Relaxed structures from a DFT study of interstitial H near the interface of SiO2 on Si0.75Ge0.25(110) strained to Si

They can include metastable forms and reference structures, such as a clean host or a free molecule. Learned potentials proposed many of the starting structures, and made any amorphous part.

A periodic cell (Ge24H7O73Si128, charge +1), relaxed in r2SCAN:
232
Lattice="10.8886 0 0 0 11.5491 0 -0.1192 0.8476 31.2664" pbc="T T T"
Si 1.491 4.059 0.602
Si 7.972 6.076 0.639
Si 1.485 7.877 0.569
Si 1.533 0.316 0.656
Si 7.948 2.151 0.655
Si 2.847 5.992 0.712
Si 2.746 9.864 0.694
Si 2.92 2.202 0.821
Si 6.699 4.126 0.839
Si 6.71 8.028 0.841
Si 8.063 9.943 0.803
Si 6.622 0.222 0.858
Si 0.007 0.289 2.51
Si 9.497 2.184 2.475
Si 0.004 4.107 2.486
Si 9.497 6.019 2.465
Ge 0.021 7.943 2.506
Si 9.536 9.913 2.612
Si 4.024 6.043 2.733
Si 3.99 9.892 2.696
Si 5.349 0.236 2.79
Si 4.067 2.18 2.819
Ge 5.412 4.125 2.811
Ge 5.398 7.988 2.796
Si 1.239 0.262 4.547
Si 8.155 2.182 4.475
Si 1.284 4.152 4.506
Si 8.204 6.042 4.497
Si 6.787 0.274 4.622
Si 2.661 6.042 4.616
Si 1.293 7.939 4.575
Ge 2.641 9.892 4.633
Ge 8.189 9.891 4.602
Ge 2.611 2.192 4.657
Si 6.862 4.127 4.66
Si 6.824 7.939 4.675
Si 10.848 0.239 6.512
Ge 9.463 2.163 6.486
Ge 10.863 4.144 6.503
Si 4.076 6.039 6.512
Si 9.496 6.084 6.467
Si 10.862 7.975 6.529
Si 5.453 0.248 6.56
Ge 4.076 2.202 6.598
Si 5.466 4.141 6.553
Si 5.43 7.966 6.572
Si 4.076 9.891 6.562
Si 9.512 9.883 6.58
Ge 8.118 6.06 8.421
Ge 1.341 0.264 8.473
Si 6.785 0.26 8.49
Si 2.697 2.217 8.535
Si 8.118 2.186 8.469
Si 1.331 4.103 8.484
Si 6.77 4.1 8.491
Ge 2.711 6.047 8.477
Si 1.333 7.992 8.463
Si 6.744 8.002 8.525
Si 2.731 9.87 8.499
Si 8.141 9.894 8.495
Si 9.482 2.186 10.393
Si -0.02 4.085 10.409
Si 4.071 6.084 10.432
Ge 9.537 6.061 10.395
Si 0.011 8.017 10.42
Si 9.508 9.898 10.41
Ge 5.398 11.813 10.444
Si 10.847 11.819 10.438
Si 4.007 2.2 10.468
Ge 5.41 4.123 10.457
Si 5.422 7.986 10.479
Si 4.029 9.862 10.467
Si 8.125 2.192 12.32
Si 1.311 4.102 12.35
Si 2.671 2.188 12.395
Si 6.776 4.095 12.411
Ge 2.668 6.065 12.352
Ge 8.127 6.055 12.378
Si 1.301 8.021 12.398
Si 6.737 7.994 12.435
Si 2.698 9.901 12.415
Ge 8.155 9.9 12.381
Si 1.336 11.807 12.36
Si 6.769 11.835 12.398
Si 4.048 2.174 14.304
Ge 9.509 2.219 14.253
Si 5.417 4.075 14.329
Si -0.003 4.154 14.292
Ge 4.094 6.069 14.33
Si 9.521 6.068 14.3
Si -0.037 7.985 14.345
Si 5.41 11.828 14.319
Si 5.417 8.038 14.395
Si 4.023 9.925 14.386
Si 9.477 9.869 14.369
Ge 0.006 11.785 14.351
Si 1.447 4.103 16.147
Ge 8.065 6.062 16.186
Si 2.768 2.172 16.262
Ge 8.185 2.196 16.27
Si 6.729 4.098 16.267
Si 2.719 6.038 16.261
Ge 1.306 7.979 16.35
Si 8.069 9.915 16.254
Si 6.74 11.83 16.254
Si 1.341 11.855 16.343
Si 6.681 8.026 16.392
Si 2.703 9.932 16.375
Si 9.507 5.952 18.035
Si 0.17 4.2 18.054
Si 4.1 2.191 18.216
Si 9.649 2.334 18.176
Si 5.429 4.12 18.236
Si 4.017 5.997 18.204
Si 10.662 7.983 18.231
Si 9.406 9.976 18.157
Si 5.439 11.809 18.215
Si -0.048 11.824 18.269
Si 5.267 7.955 18.365
Si 3.986 9.985 18.384
O 8.582 5.53 19.343
H 3.178 2.179 19.394
O 8.618 2.769 19.395
O 1.018 4.346 19.482
O 6.434 11.757 19.537
O 6.371 4.123 19.604
O 3.086 5.999 19.569
O 8.511 10.088 19.55
O 0.828 11.6 19.66
O 6.052 7.69 19.822
O 3.1 10.268 19.772
Si 7.953 4.152 19.92
Si 1.881 5.351 20.415
Si 7.429 10.873 20.443
Si 0.25 7.928 20.511
Si 1.745 10.641 20.583
O 0.984 6.557 21.013
O 1.038 9.258 21.034
H 9.812 7.96 21.162
Si 6.078 8.239 21.329
O 6.642 9.751 21.313
O 8.274 4.176 21.483
O 8.124 11.89 21.498
O 2.463 4.516 21.666
O 4.602 8.313 22.033
O 1.942 11.432 21.992
O 6.928 7.267 22.336
O 4.939 4.007 22.536
O 3.092 2.109 22.581
Si 3.348 3.71 22.709
O 6.626 2.058 22.918
Si 8.715 4.65 22.933
Si 7.7 0.864 22.962
O 9.161 6.215 23.033
Si 2.053 1.013 23.127
Si 6.088 3.44 23.542
O 9.955 3.762 23.451
Si 8.064 7.316 23.5
O 0.676 1.699 23.619
Si 4.446 8.373 23.634
O 8.395 8.914 23.687
O 9.018 1.297 23.777
O 7.352 4.417 23.802
O 6.98 11.216 23.752
O 3.177 9.314 24.052
Si 10.186 2.333 24.166
O 2.942 4.066 24.249
O 4.086 6.897 24.205
O 5.781 9 24.322
Si 7.208 9.785 24.419
O 2.603 11.823 24.495
H 0.311 9.612 24.776
O 5.353 3.242 24.984
O 7.765 6.892 25.056
Si 2.611 10.361 25.107
O 0.945 9.919 25.442
Si 3.924 3.784 25.518
Si 3.584 6.656 25.732
O 10.127 2.558 25.776
O 1.968 6.856 25.85
O 7.627 10.053 25.96
O 10.254 7.095 26.089
O 8.975 4.869 26.292
O 4.046 5.214 26.278
Si 8.745 6.465 26.275
H 0.843 9.412 26.347
O 3.297 2.677 26.488
H 6.286 12.168 26.495
O 4.295 7.816 26.579
O 3.133 10.183 26.606
Si 9.451 3.462 26.942
Si 0.76 7.028 26.902
Si 6.752 10.896 27.053
Si 4.16 9.181 27.411
O 5.533 9.956 27.488
O 8.164 2.775 27.648
O 8.126 7.058 27.638
O 0.921 8.528 27.587
O 1.395 1.405 27.778
Si 2.674 2.374 27.935
O 10.506 3.718 28.142
O 0.843 5.988 28.101
O 7.562 11.128 28.418
O 2.199 3.769 28.619
O 9.935 12.136 28.585
O 9.701 9.543 28.683
O 3.74 1.569 28.848
Si 0.798 4.55 28.852
O 7.459 4.947 28.918
O 3.759 8.734 28.906
Si 7.486 3.347 29.012
Si 7.434 6.544 29.007
Si 0.381 9.27 28.973
O 1.173 10.677 29.03
Si 0.61 12.205 28.968
O 5.948 2.878 29.091
O 5.904 7.087 29.085
Si 8.978 10.94 29.113
Si 4.806 2.118 29.936
Si 4.753 7.891 29.905
O 8.335 2.892 30.324
O 8.321 7.008 30.291
O 0.611 8.485 30.349
O 0.759 1.37 30.401
O 0.543 4.802 30.419
O 3.814 6.86 30.715
O 8.885 10.949 30.713
O 5.505 0.938 30.787
H 3.574 10.766 30.823
O 3.989 3.101 30.924
O 5.497 8.955 30.86
H 5.628 5 30.97

A periodic cell (Ge24H7O73Si128, charge -1), relaxed in r2SCAN:
232
Lattice="10.8886 0 0 0 11.5491 0 -0.1192 0.8476 31.2664" pbc="T T T"
Si 1.507 4.091 0.534
Si 1.527 0.327 0.624
Si 7.946 2.149 0.637
Si 7.973 6.079 0.616
Si 1.476 7.9 0.608
Si 2.861 6.024 0.685
Si 2.744 9.877 0.691
Si 2.917 2.213 0.779
Si 6.701 4.128 0.829
Si 6.702 8.027 0.815
Si 8.069 9.928 0.789
Si 6.633 0.212 0.851
Si 0.021 4.113 2.446
Si 0.015 0.292 2.497
Si 9.505 2.191 2.457
Si 9.502 6.022 2.451
Ge 0.03 7.946 2.542
Si 9.542 9.914 2.605
Si 4.028 6.045 2.718
Si 3.996 9.899 2.687
Si 5.352 0.244 2.783
Si 4.061 2.185 2.792
Ge 5.416 4.126 2.803
Ge 5.401 7.989 2.781
Si 1.244 0.261 4.536
Si 8.167 2.186 4.461
Si 1.288 4.153 4.482
Si 8.211 6.04 4.484
Si 6.792 0.281 4.613
Ge 2.618 2.193 4.641
Si 2.671 6.04 4.606
Si 1.301 7.937 4.594
Ge 2.65 9.893 4.628
Ge 8.194 9.895 4.592
Si 6.866 4.125 4.653
Si 6.83 7.939 4.659
Si 10.858 0.236 6.504
Ge 9.471 2.161 6.476
Ge -0.015 4.142 6.488
Si 5.477 4.136 6.55
Si 4.085 6.034 6.504
Si 9.503 6.08 6.459
Si -0.019 7.972 6.54
Si 5.463 0.248 6.555
Ge 4.081 2.199 6.586
Si 5.441 7.963 6.561
Si 4.086 9.889 6.556
Si 9.517 9.881 6.573
Ge 8.13 6.052 8.417
Ge 1.35 0.257 8.467
Si 6.795 0.255 8.485
Si 2.709 2.211 8.529
Si 8.131 2.18 8.463
Si 1.34 4.097 8.475
Si 6.779 4.092 8.489
Ge 2.724 6.04 8.473
Si 1.343 7.986 8.471
Si 6.754 7.996 8.518
Si 2.744 9.864 8.496
Si 8.152 9.888 8.493
Si 9.494 2.176 10.39
Si -0.006 4.075 10.405
Si 4.082 6.074 10.431
Ge 9.548 6.051 10.395
Si 0.024 8.007 10.428
Si 9.518 9.888 10.411
Si -0.028 11.809 10.435
Ge 5.412 11.803 10.442
Si 4.017 2.191 10.465
Ge 5.424 4.114 10.458
Si 5.437 7.976 10.475
Si 4.041 9.851 10.466
Si 8.14 2.18 12.32
Si 1.325 4.09 12.349
Si 2.686 2.175 12.396
Si 6.788 4.082 12.415
Ge 8.143 6.041 12.384
Ge 2.685 6.052 12.355
Si 1.314 8.007 12.407
Si 6.75 7.98 12.434
Si 2.715 9.887 12.417
Ge 8.17 9.886 12.387
Si 1.349 11.793 12.358
Si 6.782 11.821 12.399
Si 4.063 2.158 14.307
Ge 9.528 2.204 14.251
Si 0.017 4.139 14.296
Si 5.433 4.059 14.338
Ge 4.105 6.053 14.338
Si 9.537 6.051 14.308
Ge 0.024 11.768 14.349
Si 5.425 11.811 14.321
Si -0.017 7.967 14.36
Si 5.433 8.02 14.396
Si 4.036 9.906 14.391
Si 9.493 9.851 14.377
Si 1.464 4.085 16.156
Ge 8.086 6.042 16.198
Si 6.766 11.812 16.25
Si 2.785 2.153 16.267
Ge 8.211 2.179 16.27
Si 6.748 4.077 16.277
Si 2.736 6.021 16.274
Si 8.087 9.891 16.265
Si 1.357 11.833 16.34
Ge 1.311 7.959 16.377
Si 6.694 8.004 16.393
Si 2.72 9.909 16.384
Si 0.194 4.177 18.073
Si 9.526 5.927 18.055
Si 4.124 2.165 18.22
Si 9.673 2.306 18.183
Si 4.039 5.976 18.219
Si 9.416 9.945 18.18
Si 5.471 11.786 18.212
Si 5.452 4.096 18.254
Si 10.677 7.954 18.274
Si -0.029 11.788 18.271
Si 5.295 7.933 18.382
Si 4.016 9.968 18.391
O 8.593 5.492 19.344
H 3.197 2.147 19.391
O 8.623 2.739 19.376
O 1.052 4.316 19.485
O 6.468 11.735 19.518
O 6.393 4.092 19.614
O 3.098 5.969 19.565
O 8.525 10.077 19.561
O 0.868 11.554 19.623
O 6.109 7.667 19.801
O 3.152 10.289 19.761
Si 7.976 4.116 19.949
Si 1.916 5.308 20.445
Si 7.433 10.85 20.471
Si 0.297 7.908 20.567
Si 1.796 10.643 20.604
O 1.009 6.514 21.019
O 1.127 9.227 20.986
H 9.86 7.964 21.203
Si 6.103 8.186 21.34
O 6.625 9.721 21.292
O 8.329 4.121 21.493
O 8.109 11.877 21.51
O 2.516 4.462 21.662
O 1.978 11.478 21.946
O 4.619 8.202 21.986
O 7.009 7.214 22.278
O 3.141 2.068 22.623
O 4.972 3.977 22.558
Si 3.381 3.656 22.745
Si 7.732 0.843 23.003
O 6.618 2.007 22.958
Si 8.767 4.613 22.956
O 9.198 6.178 23.007
Si 2.118 0.941 23.211
O 10.03 3.764 23.463
Si 8.115 7.294 23.488
O 0.748 1.714 23.627
Si 6.11 3.404 23.578
Si 4.428 8.359 23.604
O 9.056 1.355 23.727
O 8.413 8.882 23.655
O 7.4 4.359 23.807
O 7.077 11.188 23.818
O 3.221 9.298 23.988
Si 10.26 2.317 24.172
O 4.159 6.864 24.207
O 5.833 8.938 24.193
O 2.966 4.062 24.265
Si 7.232 9.716 24.422
O 2.691 11.733 24.496
O 0.756 9.849 24.948
O 5.374 3.254 25.022
O 7.816 6.847 25.037
Si 2.253 10.196 25.002
Si 3.938 3.805 25.546
Si 3.65 6.697 25.739
O 10.159 2.569 25.779
O 2.048 6.912 25.847
H 10.229 11.008 25.759
O 7.509 9.876 26.004
O 10.285 7.119 26.106
H 9.724 11.484 26.056
O 9.019 4.875 26.329
O 4.072 5.232 26.299
Si 8.808 6.48 26.268
O 3.303 2.697 26.518
O 2.938 10.041 26.519
H 6.525 12.197 26.464
O 4.414 7.829 26.591
Si 9.478 3.454 26.943
Si 0.817 7.092 26.867
Si 6.726 10.863 27.032
Si 4.056 9.239 27.313
O 5.341 10.183 27.436
O 8.162 2.78 27.632
O 8.133 7.043 27.628
O 1.39 1.357 27.793
O 1.022 8.354 27.844
Si 2.669 2.323 27.936
O 0.881 5.841 27.902
O 10.492 3.637 28.198
O 7.524 10.989 28.436
O 9.897 12.107 28.618
O 2.197 3.685 28.689
O 9.704 9.484 28.703
Si 0.812 4.523 28.792
O 3.744 1.526 28.857
O 3.774 8.769 28.863
Si 7.492 3.343 28.992
O 7.437 4.943 28.951
Si 7.443 6.545 28.985
Si 0.384 9.223 29.012
Si 0.58 12.164 28.965
O 5.961 2.85 29.094
O 5.925 7.103 29.102
O 1.142 10.654 29.138
Si 8.964 10.87 29.089
Si 4.753 7.941 29.844
Si 4.815 2.086 29.919
O 8.335 2.892 30.32
O 8.332 6.996 30.286
O 0.726 1.372 30.399
O 0.566 4.877 30.363
O 0.505 8.533 30.482
O 3.826 6.916 30.703
O 8.871 10.915 30.706
O 5.512 0.916 30.795
O 5.497 8.982 30.845
H 3.582 10.749 30.83
O 4.022 3.076 30.93
H 5.606 5.011 30.984

A periodic cell (Ge24H7O73Si128, net moment 1 μB), relaxed in r2SCAN:
232
Lattice="10.8886 0 0 0 11.5491 0 -0.1192 0.8476 31.2664" pbc="T T T"
Si 1.412 4.113 0.491
Si 1.417 0.348 0.598
Si 2.79 6.058 0.633
Si 7.894 6.153 0.631
Si 1.405 7.932 0.634
Si 7.861 2.223 0.664
Si 2.665 9.915 0.696
Si 6.572 0.267 0.85
Si 2.801 2.234 0.797
Si 6.615 4.202 0.842
Si 6.624 8.101 0.839
Si 8.015 9.981 0.777
Si 10.849 4.158 2.436
Si 10.829 0.328 2.495
Si 9.438 2.241 2.465
Si 9.431 6.065 2.46
Ge 10.849 7.984 2.559
Si 9.474 9.955 2.604
Si 3.96 6.072 2.682
Si 3.926 9.939 2.687
Si 5.294 0.273 2.784
Si 3.987 2.213 2.792
Ge 5.348 4.154 2.818
Ge 5.328 8.02 2.798
Si 1.187 0.296 4.528
Si 8.116 2.213 4.47
Si 1.236 4.186 4.469
Si 8.156 6.063 4.492
Si 6.736 0.312 4.614
Si 2.623 6.066 4.588
Si 1.249 7.968 4.597
Ge 2.598 9.921 4.635
Ge 8.137 9.919 4.594
Ge 2.568 2.217 4.653
Si 6.806 4.154 4.663
Si 6.77 7.967 4.667
Si 10.817 0.251 6.505
Ge 9.429 2.185 6.478
Ge 10.839 4.157 6.488
Si 4.04 6.057 6.494
Si 9.46 6.101 6.46
Si 10.831 7.986 6.548
Si 5.425 0.265 6.563
Ge 4.038 2.221 6.593
Si 5.435 4.154 6.564
Si 5.4 7.978 6.573
Si 4.043 9.913 6.556
Si 9.473 9.901 6.57
Ge 8.108 6.057 8.427
Ge 1.317 0.272 8.466
Si 6.768 0.269 8.489
Si 2.682 2.217 8.541
Si 8.108 2.187 8.476
Si 1.309 4.111 8.475
Si 6.75 4.106 8.496
Ge 2.697 6.047 8.472
Si 1.31 7.999 8.476
Si 6.726 8.009 8.522
Si 2.716 9.872 8.498
Si 8.128 9.895 8.5
Si 9.478 2.181 10.4
Si -0.017 4.072 10.415
Si 4.065 6.078 10.427
Ge 9.531 6.053 10.402
Si 0.01 8.005 10.441
Si 9.501 9.893 10.418
Si -0.041 11.807 10.446
Si 4.002 2.194 10.472
Ge 5.412 4.11 10.474
Si 5.425 7.972 10.483
Si 4.024 9.857 10.46
Ge 5.403 11.801 10.455
Si 8.141 2.171 12.34
Si 2.691 2.164 12.411
Si 1.325 4.082 12.355
Si 6.783 4.077 12.429
Ge 2.687 6.039 12.36
Ge 8.143 6.028 12.397
Si 1.311 8 12.414
Si 6.75 7.974 12.436
Si 2.714 9.877 12.413
Ge 8.169 9.877 12.4
Si 1.346 11.791 12.364
Si 6.778 11.82 12.411
Si 4.071 2.146 14.324
Ge 9.528 2.193 14.276
Si 0.032 4.117 14.31
Ge 4.117 6.037 14.337
Si 9.549 6.029 14.315
Si 5.44 11.796 14.342
Si 5.449 4.039 14.364
Si -0.008 7.945 14.37
Si 5.453 7.996 14.403
Si 9.506 9.842 14.385
Si 4.053 9.889 14.368
Ge 0.036 11.756 14.362
Si 1.477 4.067 16.173
Ge 8.129 5.998 16.218
Si 2.805 2.134 16.29
Ge 8.24 2.153 16.317
Si 6.765 4.051 16.308
Si 2.76 5.996 16.273
Si 2.737 9.881 16.337
Si 8.119 9.872 16.278
Si 1.377 11.815 16.348
Si 6.784 11.791 16.274
Ge 1.326 7.934 16.383
Si 6.753 7.969 16.381
Si 0.24 4.155 18.119
Si 9.558 5.899 18.094
Si 4.141 2.131 18.249
Si 9.711 2.287 18.245
Si 4.081 5.956 18.21
Si 9.44 9.926 18.204
Si 5.48 11.743 18.236
Si 5.482 4.06 18.303
Si 5.372 7.886 18.349
Si 10.707 7.931 18.294
Si 4.067 9.877 18.299
Si 0.009 11.757 18.296
H 3.204 2.102 19.409
O 8.657 2.728 19.422
O 8.618 5.472 19.375
O 1.139 4.302 19.499
O 3.109 6.039 19.525
O 6.465 11.69 19.542
O 3.126 10.017 19.629
O 8.539 10.065 19.569
O 0.95 11.49 19.608
O 6.43 4.071 19.651
O 6.148 7.66 19.795
Si 8.012 4.102 20.018
Si 2.001 5.309 20.452
Si 1.88 10.531 20.54
Si 7.465 10.846 20.505
Si 0.327 7.862 20.589
O 1.106 9.204 21.047
O 1.064 6.483 21.051
H 9.877 7.883 21.202
Si 6.152 8.165 21.339
O 6.684 9.693 21.321
O 8.147 11.889 21.505
O 8.372 4.13 21.554
O 2.72 4.496 21.619
O 2.35 11.361 21.802
O 4.663 8.193 21.988
O 7.041 7.176 22.279
O 3.303 2.058 22.502
O 5.139 3.939 22.603
Si 3.54 3.634 22.704
Si 2.147 0.982 22.925
O 0.703 1.638 22.918
Si 8.887 4.552 23.032
Si 7.937 0.82 23.059
O 6.836 2.007 23.116
O 9.266 6.149 23.075
O 10.147 3.703 23.481
Si 8.139 7.235 23.495
Si 4.468 8.372 23.595
O 9.331 1.151 23.712
Si 6.251 3.394 23.676
O 8.471 8.827 23.654
O 7.175 11.153 23.791
O 7.51 4.384 23.898
O 3.251 9.351 23.945
Si 10.521 2.23 24.203
O 3.06 4.015 24.213
O 4.091 6.912 24.213
O 5.86 8.943 24.208
Si 7.295 9.693 24.402
O 2.562 11.838 24.357
O 0.773 10.017 24.74
H 0.409 9.131 24.767
Si 2.352 10.327 24.884
H 0.818 2.241 25.094
O 5.444 3.288 25.096
O 7.778 6.869 25.054
Si 3.969 3.802 25.541
O 9.585 2.526 25.691
Si 3.571 6.713 25.737
O 1.958 6.925 25.853
O 7.598 9.872 25.985
O 10.234 7.214 26.131
O 4.009 5.253 26.283
Si 8.748 6.541 26.31
O 2.828 10.103 26.438
H 6.716 12.247 26.437
O 3.317 2.707 26.525
O 8.974 4.97 26.471
O 4.289 7.878 26.592
Si 9.28 3.438 26.917
Si 0.752 7.047 26.921
Si 6.765 10.883 26.955
O 5.282 10.302 27.136
Si 4.013 9.34 27.23
O 8.066 7.159 27.646
O 7.963 2.883 27.707
O 1.358 1.323 27.765
Si 2.62 2.319 27.909
O 0.757 5.792 27.915
O 1 8.328 27.877
O 10.4 3.536 28.135
O 7.434 10.877 28.439
O 9.825 12.057 28.54
O 2.1 3.661 28.667
O 9.658 9.456 28.702
Si 0.679 4.437 28.763
O 3.795 8.997 28.817
O 3.685 1.542 28.867
Si 0.503 12.159 28.924
O 7.328 5.076 29.032
Si 7.372 6.673 29.003
Si 0.335 9.214 29.03
Si 7.363 3.475 29.056
O 5.862 7.256 29.096
O 1.079 10.651 29.125
Si 8.894 10.837 29.069
O 5.831 3 29.19
Si 4.68 8.087 29.821
Si 4.719 2.137 29.944
O 0.45 4.815 30.342
O 8.256 7.124 30.31
O 0.618 1.364 30.369
O 8.246 3 30.355
O 0.443 8.546 30.506
O 3.693 7.057 30.608
O 8.812 10.933 30.687
O 5.449 0.97 30.801
H 3.498 10.801 30.831
O 5.401 9.071 30.891
O 3.902 3.098 30.959
H 5.489 5.082 31.023

A periodic cell (Ge24H7O73Si128, net moment 1 μB), relaxed in r2SCAN:
232
Lattice="10.8886 0 0 0 11.5491 0 -0.1192 0.8476 31.2664" pbc="T T T"
Si 7.901 2.154 0.627
Si 1.492 4.121 0.576
Si 7.955 6.059 0.618
Si 1.455 7.923 0.649
Si 1.512 0.345 0.664
Si 2.852 6.056 0.688
Si 2.731 9.894 0.719
Si 6.608 0.203 0.847
Si 2.897 2.233 0.791
Si 6.659 4.13 0.839
Si 6.708 8.026 0.83
Si 8.063 9.932 0.805
Si 9.474 2.203 2.437
Si 10.874 0.31 2.501
Si -0.002 4.121 2.458
Si 9.48 6.025 2.456
Ge 0.001 7.953 2.56
Si 9.528 9.927 2.613
Si 4.022 6.06 2.716
Si 3.993 9.908 2.701
Si 5.344 0.252 2.785
Si 4.05 2.191 2.791
Ge 5.396 4.134 2.821
Ge 5.401 7.999 2.79
Si 1.228 0.276 4.533
Si 8.163 2.194 4.463
Si 1.273 4.167 4.49
Si 8.201 6.048 4.503
Si 6.786 0.294 4.617
Ge 2.603 2.204 4.64
Si 2.659 6.051 4.608
Si 1.286 7.941 4.608
Ge 2.632 9.903 4.634
Ge 8.182 9.905 4.606
Si 6.861 4.132 4.664
Si 6.823 7.946 4.676
Si 10.852 0.246 6.511
Ge 9.47 2.176 6.485
Ge -0.017 4.157 6.504
Si 4.08 6.043 6.502
Si 9.495 6.091 6.47
Si 10.862 7.98 6.55
Si 5.455 0.256 6.562
Ge 4.074 2.212 6.59
Si 5.472 4.146 6.559
Si 5.43 7.973 6.571
Si 4.077 9.9 6.562
Si 9.513 9.892 6.584
Ge 8.124 6.062 8.431
Ge 1.345 0.272 8.475
Si 6.792 0.268 8.494
Si 2.706 2.222 8.538
Si 8.128 2.192 8.477
Si 1.337 4.105 8.485
Si 6.776 4.103 8.496
Ge 2.718 6.05 8.476
Si 1.341 8.001 8.475
Si 6.752 8.011 8.524
Si 2.739 9.879 8.503
Si 8.15 9.902 8.502
Si 9.495 2.188 10.396
Si -0.004 4.084 10.415
Si 4.083 6.089 10.436
Ge 9.553 6.063 10.409
Si 0.026 8.021 10.437
Si 9.524 9.904 10.418
Si -0.024 11.825 10.444
Si 4.018 2.202 10.47
Ge 5.422 4.125 10.466
Si 5.435 7.989 10.48
Si 4.041 9.866 10.469
Ge 5.414 11.818 10.453
Si 8.145 2.192 12.328
Si 2.689 2.19 12.404
Si 1.327 4.105 12.358
Si 6.795 4.097 12.421
Ge 2.685 6.067 12.36
Ge 8.148 6.056 12.399
Si 1.314 8.021 12.412
Si 6.755 7.994 12.434
Si 2.716 9.9 12.422
Ge 8.174 9.9 12.395
Si 1.354 11.808 12.364
Si 6.787 11.837 12.41
Si 4.071 2.176 14.317
Ge 9.535 2.218 14.263
Si 5.441 4.076 14.343
Si 0.023 4.154 14.306
Ge 4.114 6.069 14.334
Si 9.543 6.066 14.324
Si 5.431 11.827 14.338
Si -0.014 7.984 14.362
Si 5.438 8.039 14.392
Si 4.042 9.923 14.394
Si 9.5 9.87 14.385
Ge 0.035 11.782 14.362
Si 1.477 4.101 16.159
Ge 8.09 6.058 16.22
Si 2.801 2.172 16.283
Ge 8.21 2.193 16.28
Si 6.754 4.094 16.285
Si 2.75 6.035 16.276
Si 8.092 9.913 16.273
Si 6.763 11.827 16.278
Ge 1.331 7.976 16.372
Si 6.706 8.025 16.387
Si 2.734 9.928 16.391
Si 1.378 11.852 16.35
Si 0.2 4.194 18.065
Si 9.531 5.94 18.074
Si 4.134 2.188 18.24
Si 9.684 2.321 18.175
Si 4.056 5.995 18.215
Si 9.431 9.973 18.176
Si 5.471 11.802 18.247
Si 5.471 4.114 18.267
Si 10.683 7.976 18.257
Si -0.012 11.813 18.264
Si 5.308 7.954 18.358
Si 4.014 9.977 18.402
H 3.213 2.178 19.42
O 8.652 2.735 19.403
O 8.646 5.495 19.408
O 1.05 4.344 19.494
O 6.419 4.112 19.636
O 3.118 6.005 19.576
O 8.565 10.12 19.586
O 6.459 11.747 19.579
O 0.854 11.584 19.659
O 6.146 7.691 19.786
O 3.126 10.251 19.791
Si 8.003 4.112 19.957
Si 1.916 5.352 20.42
Si 0.275 7.92 20.533
Si 7.463 10.87 20.484
Si 1.768 10.634 20.594
O 1.02 6.552 21.029
O 1.056 9.255 21.055
H 9.843 7.942 21.196
Si 6.15 8.197 21.31
O 6.69 9.722 21.335
O 8.338 4.075 21.525
O 8.136 11.888 21.56
O 2.511 4.515 21.664
O 4.667 8.213 21.988
O 1.952 11.44 21.989
O 7.022 7.211 22.284
O 3.102 2.103 22.591
O 4.97 3.97 22.572
Si 3.37 3.694 22.714
Si 7.723 0.824 23.041
O 6.626 2 23.032
Si 8.751 4.588 22.973
O 9.215 6.145 23.037
Si 2.107 0.974 23.165
Si 8.124 7.266 23.479
Si 6.1 3.409 23.599
O 9.977 3.719 23.565
Si 4.479 8.329 23.588
O 0.726 1.666 23.687
O 8.453 8.858 23.675
O 7.379 4.372 23.833
O 7.04 11.153 23.816
O 9.034 1.276 23.871
O 3.25 9.296 23.961
H 0.425 9.603 24.122
Si 10.236 2.275 24.23
O 2.944 4.07 24.248
O 4.124 6.863 24.204
O 5.848 8.901 24.253
Si 7.253 9.691 24.422
O 2.705 11.781 24.483
O 0.833 9.923 24.93
O 5.348 3.27 25.045
O 7.803 6.832 25.033
Si 2.42 10.251 24.963
Si 3.909 3.829 25.526
Si 3.6 6.706 25.732
O 1.995 6.93 25.823
O 10.247 2.484 25.887
O 7.604 9.901 25.989
O 10.259 7.149 26.09
O 9.075 4.858 26.297
O 4.008 5.242 26.307
Si 8.792 6.464 26.263
O 3.233 2.706 26.485
O 2.87 10.055 26.51
H 6.671 12.244 26.453
O 4.346 7.857 26.569
Si 0.78 7.067 26.876
H 0.661 1.677 26.981
Si 9.449 3.45 26.976
Si 6.767 10.885 26.984
O 5.307 10.272 27.192
Si 4.062 9.278 27.289
O 8.114 2.784 27.601
O 8.121 7.002 27.622
O 1.285 1.394 27.704
O 1.012 8.341 27.83
Si 2.688 2.392 27.94
O 0.817 5.804 27.874
O 10.465 3.598 28.233
O 7.474 10.913 28.439
O 9.856 12.07 28.556
O 2.141 3.694 28.677
O 9.701 9.475 28.675
O 3.635 1.476 28.843
Si 0.752 4.536 28.837
O 3.83 8.892 28.842
O 7.286 4.925 28.859
O 5.863 2.776 28.993
Si 7.383 3.33 28.959
Si 7.382 6.524 28.975
O 5.889 7.152 29.049
Si 0.376 9.204 29.015
O 1.141 10.658 29.036
Si 0.497 12.12 29.03
Si 8.916 10.825 29.098
Si 4.746 7.991 29.848
Si 4.757 2.044 29.916
O 8.236 2.898 30.271
O 8.29 6.931 30.261
O 0.755 1.396 30.357
O 0.543 4.905 30.38
O 0.511 8.568 30.478
O 3.76 6.982 30.641
O 8.872 10.922 30.695
O 5.477 0.894 30.773
O 5.508 9.004 30.843
H 3.525 10.761 30.819
O 3.952 3.063 30.867
H 5.571 5.025 30.98
